Relaxed point defects in CuLi3Ga4Si8O24 (P1)

Each is one defect in a periodic cell, named by the atoms that it adds and removes. Nearby atoms may have rearranged, and its site needn't be the most stable one. Unless it was free, the lattice is the bulk crystal's, which may come from another functional.

One Li vacancy (Cu2Ga8Li5O48Si16, charge -1), loosely relaxed in r2SCAN:
79
Lattice="-9.5562 -0.0107 0.0019 1.7934 -8.6206 -4.9258 -1.8127 -8.6338 4.9418" pbc="T T T"
Si 0.918 -10.003 -3.789
O 0.453 -8.489 -3.817
Si -2.971 -10.016 -3.686
Cu -5.867 -8.345 -3.694
Ga -1.043 -7.37 -3.674
O -7.093 -10.154 -3.199
O -2.449 -8.583 -3.198
O -2.346 -5.756 -3.123
O -0.036 -10.916 -2.823
O -4.852 -6.261 -2.519
O -2.911 -11.001 -2.391
O -7.746 -6.376 -2.116
O -5.41 -11.522 -1.791
O -5.31 -8.691 -1.663
O -0.695 -7.178 -1.693
O -0.531 -4.425 -1.552
O -0.573 -13.044 -1.526
Li -6.718 -13.025 -1.294
Si 0.003 -11.573 -1.335
Ga -6.71 -9.964 -1.275
Li -6.687 -4.389 -1.286
Si 0.018 -2.94 -1.331
Ga -1.981 -14.287 -1.159
Si -3.868 -11.573 -1.207
Li -1.956 -8.68 -1.154
Si -8.703 -7.272 -1.159
Si -4.786 -7.241 -1.212
Ga -1.962 -5.62 -1.174
Si -3.834 -2.911 -1.239
O -8.129 -8.744 -0.919
O -8.01 -11.526 -0.769
O -3.325 -4.352 -0.761
O -7.983 -2.888 -0.778
O -3.345 -13.002 -0.719
O -3.241 -7.176 -0.651
O -3.266 -15.779 -0.617
O -0.921 -10.658 -0.355
O -0.902 -2.091 -0.314
O -5.777 -15.326 -0.056
O -5.776 -6.599 -0.1
O -3.79 -10.581 0.077
O -3.792 -1.968 0.081
O -8.661 -15.229 0.336
O -8.662 -6.571 0.324
O -6.321 -10.163 0.637
O -6.302 -1.467 0.641
O -6.224 -12.918 0.735
O -1.579 -14.39 0.786
O -1.584 -5.759 0.772
O -6.22 -4.242 0.763
O -1.465 -8.541 0.94
Si -0.898 -10.02 1.147
Si -5.695 -14.34 1.237
Ga -7.596 -11.664 1.178
Si -4.787 -9.991 1.228
Cu -7.645 -8.36 1.226
Si -5.698 -5.677 1.236
Ga -7.609 -3.016 1.177
Si -9.597 -14.341 1.341
Li -2.852 -12.905 1.309
Ga -2.911 -7.36 1.331
Si -9.601 -5.701 1.335
Li -2.854 -4.256 1.298
O -4.394 -8.487 1.529
O -9.005 -12.879 1.565
O -9.011 -4.24 1.562
O -8.918 -10.16 1.722
O -4.16 -5.727 1.806
O -1.838 -10.929 2.111
O -6.657 -6.251 2.422
O -4.693 -10.961 2.529
O -9.547 -6.381 2.815
O -7.199 -11.516 3.13
O -7.113 -8.699 3.232
O -2.488 -7.133 3.207
Ga -8.509 -9.96 3.649
Si -6.572 -7.26 3.709
Si -10.521 -7.282 3.764
O -9.961 -8.767 3.933

One Cu vacancy (CuGa8Li6O48Si16, charge -1), loosely relaxed in r2SCAN:
79
Lattice="-9.5562 -0.0107 0.0019 1.7934 -8.6206 -4.9258 -1.8127 -8.6338 4.9418" pbc="T T T"
O 0.365 -8.52 -4.002
Si 0.946 -9.995 -3.79
Si -2.992 -10.005 -3.69
Ga -1.077 -7.335 -3.633
O -7.092 -10.147 -3.21
O -2.456 -8.579 -3.19
O -2.371 -5.76 -3.114
O -0.025 -10.893 -2.829
O -4.875 -6.306 -2.513
O -2.901 -11.003 -2.397
O -7.756 -6.353 -2.115
O -5.405 -11.544 -1.794
O -0.687 -7.177 -1.697
O -0.557 -13.031 -1.554
O -0.563 -4.414 -1.551
O -5.203 -8.781 -1.521
Li -6.715 -13.01 -1.286
Si 0.025 -11.56 -1.341
Ga -6.669 -9.926 -1.321
Li -6.711 -4.372 -1.295
Si 0.02 -2.94 -1.344
Ga -1.96 -14.25 -1.161
Si -3.866 -11.582 -1.221
Li -1.965 -8.695 -1.156
Si -8.692 -7.265 -1.159
Si -4.785 -7.287 -1.222
Ga -1.987 -5.613 -1.165
Si -3.87 -2.926 -1.219
O -8.135 -8.75 -0.997
O -7.994 -11.516 -0.77
O -7.997 -2.895 -0.78
O -3.348 -13.019 -0.738
O -3.35 -4.355 -0.717
O -3.256 -15.839 -0.64
O -3.239 -7.169 -0.636
O -0.911 -10.666 -0.356
O -0.908 -2.034 -0.362
O -5.768 -15.307 -0.065
O -5.76 -6.664 -0.072
O -3.78 -10.629 0.097
O -3.783 -1.925 0.064
O -8.67 -15.166 0.312
O -8.655 -6.599 0.338
O -6.313 -10.137 0.65
O -6.299 -1.505 0.633
O -6.222 -4.266 0.746
O -1.594 -14.392 0.785
O -6.249 -12.927 0.77
O -1.572 -5.76 0.775
O -1.458 -8.542 0.907
Si -0.884 -10.014 1.142
Ga -7.61 -11.651 1.182
Si -4.777 -10.029 1.235
Cu -7.649 -8.378 1.221
Si -5.694 -5.692 1.227
Ga -7.592 -2.982 1.172
Si -5.736 -14.363 1.252
Si -9.593 -14.33 1.334
Li -2.877 -12.891 1.304
Ga -2.873 -7.337 1.303
Si -9.586 -5.7 1.342
Li -2.848 -4.248 1.31
O -9.001 -4.236 1.539
O -9.04 -12.852 1.566
O -8.906 -10.144 1.723
O -4.256 -8.594 1.725
O -4.153 -5.756 1.813
O -1.837 -10.919 2.104
O -6.652 -6.255 2.421
O -4.71 -11.008 2.541
O -9.553 -6.375 2.819
O -7.219 -11.52 3.138
O -7.109 -8.705 3.242
O -2.492 -7.174 3.236
Ga -8.537 -9.927 3.69
Si -6.591 -7.258 3.706
Li -3.734 -8.711 3.78
Si -10.489 -7.287 3.802
O -10.011 -8.792 3.857

One Ga vacancy (Cu2Ga7Li6O48Si16, charge -3), loosely relaxed in r2SCAN:
79
Lattice="-9.5562 -0.0107 0.0019 1.7934 -8.6206 -4.9258 -1.8127 -8.6338 4.9418" pbc="T T T"
O -4.578 -10.066 -4.088
O 0.342 -8.524 -4.032
Si 0.926 -9.994 -3.774
Si -3.054 -9.991 -3.63
Ga -1.074 -7.313 -3.625
O -7.134 -10.146 -3.158
O -2.445 -8.556 -3.201
O -2.378 -5.749 -3.12
O -0.062 -10.837 -2.778
O -4.857 -6.356 -2.571
O -2.898 -10.898 -2.263
O -7.773 -6.358 -2.089
O -5.423 -11.501 -1.728
O -0.692 -7.172 -1.673
O -0.557 -12.999 -1.551
O -0.612 -4.417 -1.61
O -5.242 -8.745 -1.429
Li -6.721 -12.921 -1.254
Si 0.001 -11.522 -1.301
Ga -6.699 -9.921 -1.257
Si 0.009 -2.965 -1.297
Si -3.892 -11.529 -1.152
Si -4.789 -7.25 -1.222
Ga -1.983 -5.607 -1.165
Li -6.713 -4.201 -1.243
Si -3.891 -2.938 -1.176
Ga -1.963 -14.19 -1.144
Li -1.97 -8.736 -1.147
Si -8.698 -7.272 -1.125
O -8.178 -8.761 -1.026
O -3.354 -12.976 -0.713
O -8.019 -11.496 -0.745
O -3.286 -4.347 -0.679
O -8.093 -3.083 -0.66
O -3.185 -15.728 -0.615
O -3.239 -7.149 -0.641
O -0.992 -10.681 -0.332
O -0.973 -2.135 -0.287
O -5.714 -15.275 -0.119
O -5.742 -6.533 -0.116
O -3.815 -10.635 0.204
O -3.861 -2.028 0.174
O -8.704 -15.164 0.334
O -8.656 -6.632 0.39
O -6.272 -12.93 0.738
O -6.331 -10.126 0.692
O -1.6 -14.36 0.822
O -1.55 -5.752 0.79
O -6.171 -4.177 0.836
O -1.498 -8.552 0.921
Si -5.731 -14.354 1.214
Si -0.889 -10.021 1.179
Si -5.669 -5.625 1.225
Ga -7.591 -2.906 1.163
Li -2.853 -12.841 1.347
Ga -7.631 -11.606 1.264
Si -4.823 -9.981 1.306
Ga -2.876 -7.303 1.307
Li -2.829 -4.181 1.3
Si -9.602 -14.317 1.369
Si -9.581 -5.718 1.407
Cu -7.957 -8.359 1.538
O -9.063 -12.844 1.568
O -8.901 -10.151 1.59
O -4.28 -8.526 1.71
O -8.957 -4.287 1.674
O -4.133 -5.695 1.803
O -1.838 -10.924 2.152
O -6.613 -6.24 2.398
O -4.711 -10.896 2.651
O -9.613 -6.462 2.846
O -7.144 -11.725 3.097
O -2.57 -7.085 3.231
O -6.745 -8.741 3.263
Si -6.491 -7.236 3.686
Li -3.738 -8.677 3.772
Si -10.601 -7.321 3.839
Cu -8.527 -9.206 3.856
O -10.395 -8.874 3.913

One Ga vacancy (Cu2Ga7Li6O48Si16, charge -2, atomic moments summing to 1 μB), loosely relaxed in r2SCAN:
79
Lattice="-9.5562 -0.0107 0.0019 1.7934 -8.6206 -4.9258 -1.8127 -8.6338 4.9418" pbc="T T T"
O 0.342 -8.504 -4.012
Si 0.914 -9.975 -3.756
Si -3.05 -9.969 -3.656
Ga -1.09 -7.312 -3.624
O -2.469 -8.545 -3.182
O -7.139 -10.096 -3.136
O -2.391 -5.763 -3.106
O -0.067 -10.801 -2.744
O -4.879 -6.33 -2.519
O -2.912 -10.923 -2.325
O -7.752 -6.401 -2.132
O -5.415 -11.496 -1.745
O -0.678 -7.189 -1.667
O -0.64 -4.411 -1.603
O -0.559 -12.992 -1.538
O -5.229 -8.75 -1.433
Li -6.704 -12.938 -1.251
Si 0.001 -11.519 -1.283
Ga -6.683 -9.917 -1.259
Si -0.021 -2.966 -1.285
Si -3.876 -11.539 -1.176
Si -4.8 -7.251 -1.188
Li -6.725 -4.273 -1.234
Si -3.886 -2.924 -1.182
Ga -1.965 -14.212 -1.141
Li -1.974 -8.709 -1.137
Si -8.692 -7.208 -1.101
Ga -2.008 -5.605 -1.145
O -8.088 -8.662 -0.779
O -3.346 -12.978 -0.713
O -8.016 -11.467 -0.721
O -3.336 -4.34 -0.666
O -8.104 -3.077 -0.66
O -3.244 -15.771 -0.628
O -3.245 -7.145 -0.617
O -0.95 -10.666 -0.282
O -0.971 -2.108 -0.272
O -5.762 -15.329 -0.075
O -5.76 -6.565 -0.064
O -3.849 -1.933 0.11
O -3.777 -10.626 0.167
O -8.68 -15.144 0.304
O -8.653 -6.428 0.324
O -6.296 -10.174 0.688
O -6.361 -1.443 0.725
O -1.603 -14.372 0.807
O -6.273 -12.953 0.755
O -1.577 -5.725 0.808
O -6.18 -4.164 0.801
O -1.468 -8.523 0.935
Si -5.75 -14.385 1.24
Ga -7.62 -11.657 1.24
Si -0.897 -9.995 1.22
Si -5.687 -5.605 1.247
Ga -7.616 -2.924 1.19
Si -9.599 -14.33 1.342
Li -2.89 -12.87 1.335
Si -4.779 -10.009 1.288
Cu -7.684 -8.481 1.262
Ga -2.873 -7.303 1.326
Li -2.844 -4.217 1.328
Si -9.598 -5.659 1.404
O -9.066 -12.849 1.58
O -8.91 -10.145 1.722
O -4.26 -8.558 1.729
O -9.026 -4.206 1.709
O -4.148 -5.707 1.826
O -1.855 -10.894 2.18
O -6.648 -6.116 2.452
O -4.704 -10.95 2.617
O -9.568 -6.46 2.811
O -7.187 -11.622 3.126
O -6.964 -8.623 3.103
O -2.537 -7.113 3.246
Cu -8.54 -9.859 3.708
Si -6.563 -7.201 3.669
Li -3.751 -8.66 3.778
Si -10.54 -7.319 3.816
O -10.217 -8.848 3.881

One Si vacancy (Cu2Ga8Li6O48Si15, charge -4), loosely relaxed in r2SCAN:
79
Lattice="-9.5562 -0.0107 0.0019 1.7934 -8.6206 -4.9258 -1.8127 -8.6338 4.9418" pbc="T T T"
O 0.259 -8.692 -3.992
Si 0.866 -10.139 -3.667
Si -2.983 -9.941 -3.653
Ga -0.98 -7.29 -3.637
Cu -6.836 -8.002 -3.377
O -7.089 -10.039 -3.198
O -2.445 -8.494 -3.238
O -2.388 -5.705 -3.06
O 0.034 -11.014 -2.626
O -4.82 -6.354 -2.503
O -2.9 -10.827 -2.292
O -7.601 -6.536 -2.131
O -5.386 -11.472 -1.778
O -0.65 -7.183 -1.659
O -0.589 -13.06 -1.579
O -0.52 -4.42 -1.557
O -5.226 -8.741 -1.442
Si 0.057 -2.957 -1.291
Li -6.686 -12.985 -1.242
Si -3.855 -11.56 -1.204
Ga -6.701 -9.909 -1.229
Si -8.611 -7.224 -1.162
Si -4.773 -7.24 -1.162
Ga -1.956 -5.616 -1.152
Si -3.903 -2.95 -1.18
Ga -1.892 -14.29 -1.055
Li -1.808 -8.763 -1.142
Si 0.097 -11.751 -0.908
O -3.374 -13.024 -0.822
O -7.811 -11.436 -0.843
O -8.154 -8.742 -0.796
O -3.234 -15.943 -0.705
O -3.355 -4.372 -0.701
O -7.974 -2.846 -0.725
O -3.215 -7.168 -0.596
O -0.918 -10.53 -0.36
O -0.916 -2.189 -0.241
O -5.686 -15.24 -0.075
O -5.705 -6.577 -0.02
O -3.813 -1.979 0.133
O -3.774 -10.695 0.179
O -8.442 -15.162 0.277
O -8.622 -6.498 0.317
O -9.269 -12.404 0.74
O -6.276 -10.128 0.728
O -6.294 -1.433 0.672
O -1.757 -14.484 0.775
O -6.25 -12.907 0.835
O -1.543 -5.7 0.778
O -1.446 -8.504 0.946
O -6.041 -4.145 0.998
Ga -7.629 -11.633 1.192
Si -0.87 -9.982 1.182
Ga -7.523 -2.978 1.178
Si -5.727 -14.35 1.274
Li -9.584 -14.139 1.333
Li -2.773 -13.006 1.313
Si -4.751 -10.05 1.303
Cu -7.687 -8.316 1.26
Si -9.551 -5.645 1.323
Si -5.619 -5.64 1.292
Ga -2.848 -7.315 1.351
O -8.952 -4.185 1.544
Li -2.743 -4.144 1.477
O -4.212 -8.615 1.749
O -8.892 -10.059 1.759
O -4.093 -5.801 1.871
O -1.824 -10.847 2.195
O -6.633 -6.273 2.406
O -4.694 -10.986 2.637
O -9.5 -6.361 2.763
O -7.223 -11.483 3.13
O -7.123 -8.696 3.266
O -2.426 -7.205 3.255
Ga -8.527 -9.957 3.695
Si -6.556 -7.263 3.699
O -9.98 -8.793 3.789
Li -3.662 -8.698 3.834
Si -10.406 -7.251 3.817

One interstitial O atom (Cu2Ga8Li6O49Si16, charge -2), loosely relaxed in r2SCAN:
81
Lattice="-9.5562 -0.0107 0.0019 1.7934 -8.6206 -4.9258 -1.8127 -8.6338 4.9418" pbc="T T T"
O 0.35 -8.591 -4.067
Si 0.926 -10.05 -3.79
Cu -5.228 -8.126 -3.814
Si -2.916 -10.172 -3.714
Ga -1.091 -7.422 -3.622
O -7.112 -10.111 -3.17
O -2.371 -8.762 -3.172
O -2.263 -5.994 -3.091
O -0.075 -10.893 -2.815
O -2.916 -11.117 -2.371
O -4.81 -6.088 -2.44
O -7.709 -6.446 -2.156
O -5.415 -11.472 -1.755
O -5.292 -8.599 -1.675
O -0.617 -7.287 -1.653
O -0.476 -4.491 -1.567
O -0.57 -13.035 -1.485
Si -3.699 -3.064 -1.475
Li -6.851 -12.922 -1.383
Si -0.03 -11.543 -1.321
Ga -6.662 -9.901 -1.271
Li -6.59 -4.418 -1.267
Si 0.072 -3.012 -1.335
Si -3.882 -11.594 -1.154
Li -1.95 -8.724 -1.152
Si -4.758 -7.153 -1.209
Ga -1.955 -5.641 -1.182
Ga -1.989 -14.276 -1.123
Si -8.644 -7.233 -1.102
O -8.059 -11.394 -0.79
O -8.021 -8.667 -0.757
O -7.947 -2.939 -0.759
O -3.254 -15.882 -0.665
O -3.413 -13.046 -0.652
O -3.201 -7.174 -0.668
O -3.21 -4.372 -0.586
O -0.971 -10.639 -0.346
O -0.854 -2.193 -0.29
O -5.74 -6.533 -0.069
O -3.839 -2.164 0.035
O -5.685 -15.324 0.117
O -3.761 -10.595 0.132
O -8.686 -15.272 0.33
O -8.612 -6.403 0.295
O -6.682 -13.173 0.396
O -6.255 -10.202 0.642
O -6.288 -1.487 0.664
O -1.593 -14.456 0.778
O -1.558 -5.79 0.806
O -6.241 -4.225 0.83
O -1.443 -8.539 0.972
Ga -7.615 -11.735 1.135
Si -0.9 -10.024 1.171
Ga -7.614 -2.98 1.208
Si -9.605 -14.364 1.323
Si -5.627 -14.024 1.336
Si -4.752 -9.931 1.262
Cu -7.555 -8.465 1.264
Ga -2.844 -7.285 1.287
Si -5.702 -5.652 1.294
Li -2.9 -4.168 1.281
Li -3.044 -12.964 1.382
O -4.349 -8.392 1.418
Si -9.587 -5.685 1.368
O -9.123 -12.867 1.566
O -9.052 -4.2 1.623
O -8.922 -10.198 1.719
O -4.16 -5.698 1.869
O -5.073 -12.529 1.995
O -1.843 -10.912 2.157
O -6.666 -6.217 2.481
O -4.67 -10.373 2.824
O -9.547 -6.432 2.813
O -7.174 -11.543 3.069
O -7.191 -8.634 3.248
O -2.495 -7.22 3.224
Ga -8.464 -10.028 3.64
Li -3.897 -8.844 3.781
Si -10.5 -7.342 3.781
Si -6.623 -7.218 3.781
O -9.954 -8.832 3.917

One interstitial Li atom (Cu2Ga8Li7O48Si16, charge +1), loosely relaxed in r2SCAN:
81
Lattice="-9.5562 -0.0107 0.0019 1.7934 -8.6206 -4.9258 -1.8127 -8.6338 4.9418" pbc="T T T"
O 0.337 -8.52 -3.982
Si 0.907 -9.999 -3.805
Si -2.95 -10.006 -3.72
Cu -5.821 -8.333 -3.673
Ga -1.091 -7.334 -3.594
O -7.106 -10.1 -3.223
O -2.458 -8.593 -3.157
O -2.38 -5.759 -3.064
O -0.028 -10.93 -2.85
O -2.88 -11.073 -2.485
O -4.891 -6.199 -2.405
O -7.773 -6.356 -2.056
O -5.388 -11.497 -1.824
O -5.327 -8.685 -1.64
O -0.704 -7.194 -1.649
O -0.545 -13.066 -1.525
O -0.544 -4.442 -1.455
Si 0.016 -11.583 -1.355
Li -6.652 -12.99 -1.281
Si -3.838 -11.571 -1.263
Ga -6.73 -9.961 -1.289
Li -6.715 -4.37 -1.313
Si 0.013 -2.954 -1.334
Li -1.964 -8.72 -1.17
Si -4.816 -7.247 -1.158
Si -3.844 -2.941 -1.244
Ga -1.988 -14.243 -1.121
Si -8.711 -7.271 -1.089
Ga -1.996 -5.616 -1.126
O -8.124 -8.737 -0.883
O -8.001 -11.51 -0.776
O -7.993 -2.865 -0.783
O -3.351 -12.988 -0.704
O -3.377 -4.362 -0.682
O -3.315 -15.828 -0.614
O -3.277 -7.21 -0.579
O -0.938 -10.67 -0.395
O -0.903 -1.994 -0.392
O -5.824 -15.359 0.048
O -3.712 -10.542 0.002
O -3.777 -1.857 -0.023
O -5.811 -6.728 0.059
O -8.681 -15.262 0.402
O -8.725 -6.591 0.408
O -6.236 -10.209 0.627
O -6.29 -1.441 0.614
O -6.234 -4.245 0.706
O -1.608 -14.406 0.818
O -6.252 -12.927 0.756
O -1.636 -5.755 0.816
O -1.381 -8.553 1.019
Si -0.916 -10.095 1.123
Ga -7.62 -11.666 1.166
Si -4.687 -10.114 1.221
Cu -6.626 -8.278 1.164
Ga -7.605 -2.992 1.163
Si -5.742 -14.33 1.313
Li -2.887 -12.893 1.336
Ga -2.875 -7.358 1.343
Si -9.65 -5.623 1.35
Si -5.729 -5.632 1.302
Li -2.914 -4.259 1.334
Si -9.625 -14.341 1.391
O -9.034 -12.873 1.571
O -9.048 -4.177 1.562
O -8.926 -10.152 1.696
O -4.228 -8.666 1.764
Li -9.018 -8.127 1.81
O -4.194 -5.769 1.865
O -1.859 -11.011 2.074
O -4.651 -11.127 2.492
O -6.716 -6.073 2.539
O -9.596 -6.37 2.816
O -7.201 -11.481 3.111
O -7.236 -8.56 3.114
O -2.529 -7.184 3.279
Ga -8.497 -9.991 3.64
O -9.932 -8.735 3.813
Li -3.796 -8.716 3.823
Si -10.538 -7.261 3.821
Si -6.653 -7.186 3.751

One interstitial Cu atom (Cu3Ga8Li6O48Si16, charge +1), loosely relaxed in r2SCAN:
81
Lattice="-9.5562 -0.0107 0.0019 1.7934 -8.6206 -4.9258 -1.8127 -8.6338 4.9418" pbc="T T T"
O 0.313 -8.603 -3.987
Si 0.83 -10.12 -3.823
Si -2.887 -10.154 -3.736
Cu -6.916 -8.274 -3.704
Cu -4.594 -8.29 -3.584
Ga -1.097 -7.352 -3.616
O -7.167 -10.165 -3.225
O -2.45 -8.688 -3.191
O -2.406 -5.785 -3.091
O -0.094 -11.027 -2.859
O -2.862 -11.157 -2.465
O -4.929 -6.107 -2.404
O -7.775 -6.346 -2.139
O -5.411 -11.487 -1.844
O -5.335 -8.639 -1.693
O -0.712 -7.194 -1.697
O -0.535 -4.449 -1.577
O -0.568 -13.085 -1.443
Si 0.023 -2.966 -1.383
Li -6.742 -12.997 -1.325
Si -3.871 -11.587 -1.25
Si -0.015 -11.598 -1.323
Ga -6.713 -9.964 -1.283
Li -6.67 -4.376 -1.318
Si -3.836 -2.966 -1.3
Si -8.713 -7.256 -1.158
Si -4.844 -7.194 -1.163
Ga -1.975 -5.623 -1.155
Ga -2.022 -14.252 -1.138
Li -1.971 -8.717 -1.112
O -8.139 -8.736 -1.014
O -8.017 -11.5 -0.792
O -7.994 -2.872 -0.802
O -3.405 -13.01 -0.688
O -3.353 -4.383 -0.742
O -3.305 -15.84 -0.599
O -3.289 -7.185 -0.63
O -0.932 -10.628 -0.393
O -0.938 -2.087 -0.403
O -3.781 -10.517 -0.022
O -5.824 -6.735 0.034
O -3.707 -1.944 -0.028
O -5.829 -15.38 0.054
O -8.706 -15.14 0.316
O -8.67 -6.578 0.33
O -6.3 -10.114 0.619
O -6.235 -1.589 0.588
O -6.268 -12.9 0.698
O -6.243 -4.3 0.721
O -1.647 -14.418 0.801
O -1.604 -5.764 0.776
O -1.463 -8.521 0.929
Si -0.901 -10.003 1.118
Ga -7.602 -3.048 1.137
Ga -7.625 -11.628 1.151
Si -4.754 -10.034 1.196
Cu -7.653 -8.344 1.226
Si -9.663 -14.257 1.333
Si -5.761 -14.282 1.296
Li -2.934 -12.901 1.32
Ga -2.904 -7.347 1.312
Si -9.614 -5.68 1.316
Si -5.744 -5.703 1.291
Li -2.899 -4.284 1.297
O -9.082 -12.801 1.547
O -9.046 -4.206 1.51
O -8.915 -10.123 1.691
O -4.262 -8.617 1.754
O -4.195 -5.766 1.85
O -1.843 -10.92 2.078
O -4.68 -11.101 2.433
O -6.714 -6.192 2.513
O -9.559 -6.322 2.812
O -7.2 -11.519 3.09
O -2.517 -7.185 3.242
O -7.144 -8.689 3.254
Ga -8.537 -9.965 3.616
Li -3.774 -8.721 3.749
Si -6.636 -7.254 3.747
Si -10.512 -7.238 3.743
O -9.958 -8.726 3.911

One interstitial Ga atom (Cu2Ga9Li6O48Si16, charge +1), loosely relaxed in r2SCAN:
81
Lattice="-9.5562 -0.0107 0.0019 1.7934 -8.6206 -4.9258 -1.8127 -8.6338 4.9418" pbc="T T T"
O 0.309 -8.649 -3.978
Si 0.899 -10.164 -3.797
Si -2.856 -10.066 -3.658
Ga -5.272 -8.373 -3.702
Ga -1.082 -7.313 -3.607
Cu -7.469 -8.013 -3.478
O -7.121 -10.273 -3.181
O -2.463 -8.583 -3.181
O -2.302 -5.733 -3.084
O -0.057 -11.021 -2.827
O -2.833 -11.048 -2.372
O -4.772 -6.262 -2.436
O -7.705 -6.257 -2.148
O -5.368 -11.522 -1.786
O -0.624 -7.172 -1.703
O -0.448 -4.437 -1.56
O -5.119 -8.762 -1.49
O -0.543 -13.055 -1.446
Si 0.098 -2.953 -1.361
Li -6.718 -13.033 -1.265
Si 0.037 -11.585 -1.294
Ga -6.636 -9.985 -1.256
Li -6.624 -4.349 -1.279
Si -3.829 -11.593 -1.199
Si -8.629 -7.214 -1.169
Si -3.803 -2.93 -1.226
Ga -1.958 -14.256 -1.139
O -8.029 -8.692 -1.098
Li -1.884 -8.69 -1.09
Si -4.7 -7.249 -1.122
Ga -1.906 -5.584 -1.14
O -7.967 -11.501 -0.75
O -7.928 -2.843 -0.761
O -3.357 -13.041 -0.716
O -3.304 -4.365 -0.729
O -3.22 -15.838 -0.604
O -3.157 -7.156 -0.597
O -0.865 -10.605 -0.362
O -0.889 -2.104 -0.381
O -5.725 -15.276 0
O -5.727 -6.668 -0.021
O -3.734 -10.628 0.106
O -3.692 -1.943 0.072
O -8.631 -14.843 0.177
O -8.573 -6.58 0.326
O -6.271 -10.097 0.672
O -6.209 -1.504 0.665
O -1.588 -14.384 0.808
O -6.204 -12.872 0.817
O -1.523 -5.744 0.783
O -6.153 -4.256 0.757
O -1.393 -8.498 0.943
Si -0.836 -9.977 1.144
Ga -7.563 -11.598 1.197
Si -4.72 -10.015 1.244
Cu -7.573 -8.318 1.241
Ga -7.561 -3.076 1.188
Si -5.657 -14.281 1.304
Si -9.601 -14.149 1.303
Li -2.883 -12.846 1.295
Ga -2.82 -7.326 1.334
Si -9.535 -5.706 1.317
Si -5.647 -5.683 1.271
Li -2.811 -4.268 1.333
O -8.973 -4.242 1.542
O -9.067 -12.692 1.616
O -8.843 -10.063 1.703
O -4.214 -8.576 1.73
O -4.106 -5.751 1.842
O -1.772 -10.883 2.116
O -4.65 -11 2.542
O -6.619 -6.237 2.458
O -9.463 -6.399 2.771
O -7.166 -11.493 3.156
O -7.07 -8.69 3.31
O -2.455 -7.184 3.263
Ga -8.474 -9.959 3.617
Li -3.738 -8.729 3.744
Si -6.553 -7.237 3.74
Si -10.446 -7.198 3.77
O -9.894 -8.697 3.938

O in place of one Li atom (Cu2Ga8Li5O49Si16, charge -1), loosely relaxed in r2SCAN:
80
Lattice="-9.5562 -0.0107 0.0019 1.7934 -8.6206 -4.9258 -1.8127 -8.6338 4.9418" pbc="T T T"
Si 0.935 -9.977 -3.766
O 0.486 -8.459 -3.817
Si -2.937 -10.035 -3.709
Cu -5.857 -8.338 -3.682
Ga -1.022 -7.356 -3.686
O -7.083 -10.119 -3.156
O -2.394 -8.603 -3.25
O -2.35 -5.766 -3.125
O -0.035 -10.854 -2.783
O -4.844 -6.278 -2.537
O -2.897 -10.952 -2.359
O -7.723 -6.388 -2.131
O -5.393 -11.47 -1.743
O -0.67 -7.187 -1.678
O -5.299 -8.674 -1.623
O -0.554 -13.001 -1.498
O -0.535 -4.431 -1.517
Li -6.726 -12.974 -1.276
Si 0.011 -11.527 -1.303
Si 0.013 -2.944 -1.299
Si -3.848 -11.525 -1.17
Ga -6.677 -9.94 -1.207
Li -1.935 -8.708 -1.175
Si -4.762 -7.219 -1.211
Ga -1.956 -5.635 -1.176
Li -6.743 -4.412 -1.246
Si -3.873 -3.084 -1.213
Ga -1.977 -14.244 -1.14
Si -8.678 -7.229 -1.13
O -8.066 -8.677 -0.794
O -3.343 -12.962 -0.696
O -8.003 -11.464 -0.734
O -3.207 -7.196 -0.669
O -7.994 -2.888 -0.736
O -3.26 -15.738 -0.622
O -3.398 -4.502 -0.649
O -0.924 -10.617 -0.327
O -0.908 -2.102 -0.274
O -5.77 -15.367 -0.058
O -5.728 -6.523 -0.112
O -3.754 -10.553 0.143
O -3.789 -2.062 0.059
O -8.654 -15.208 0.326
O -8.634 -6.429 0.29
O -6.281 -1.456 0.647
O -6.286 -12.976 0.68
O -6.269 -10.21 0.731
O -1.582 -14.377 0.797
O -1.562 -5.734 0.792
O -6.222 -4.205 0.813
O -1.473 -8.528 0.992
Si -5.697 -14.361 1.213
Ga -7.597 -11.686 1.206
Si -0.907 -10.009 1.19
Cu -7.594 -8.416 1.231
Ga -7.606 -2.983 1.221
Si -9.594 -14.336 1.336
Li -2.906 -12.871 1.35
Ga -2.829 -7.242 1.313
Si -5.679 -5.64 1.254
Li -2.837 -4.233 1.327
Si -4.747 -10.174 1.385
O -4.485 -8.27 1.359
Si -9.576 -5.66 1.358
O -9.03 -12.867 1.569
O -9.019 -4.195 1.644
O -8.927 -10.168 1.759
O -4.146 -5.659 1.838
O -1.839 -10.94 2.143
O -4.739 -11.473 2.426
O -6.644 -6.255 2.414
O -4.196 -9.171 2.57
O -9.519 -6.402 2.804
O -7.23 -11.571 3.16
O -7.113 -8.7 3.22
O -2.472 -7.08 3.199
Ga -8.509 -9.959 3.666
Si -6.56 -7.264 3.7
Si -10.511 -7.275 3.762
O -9.97 -8.766 3.952
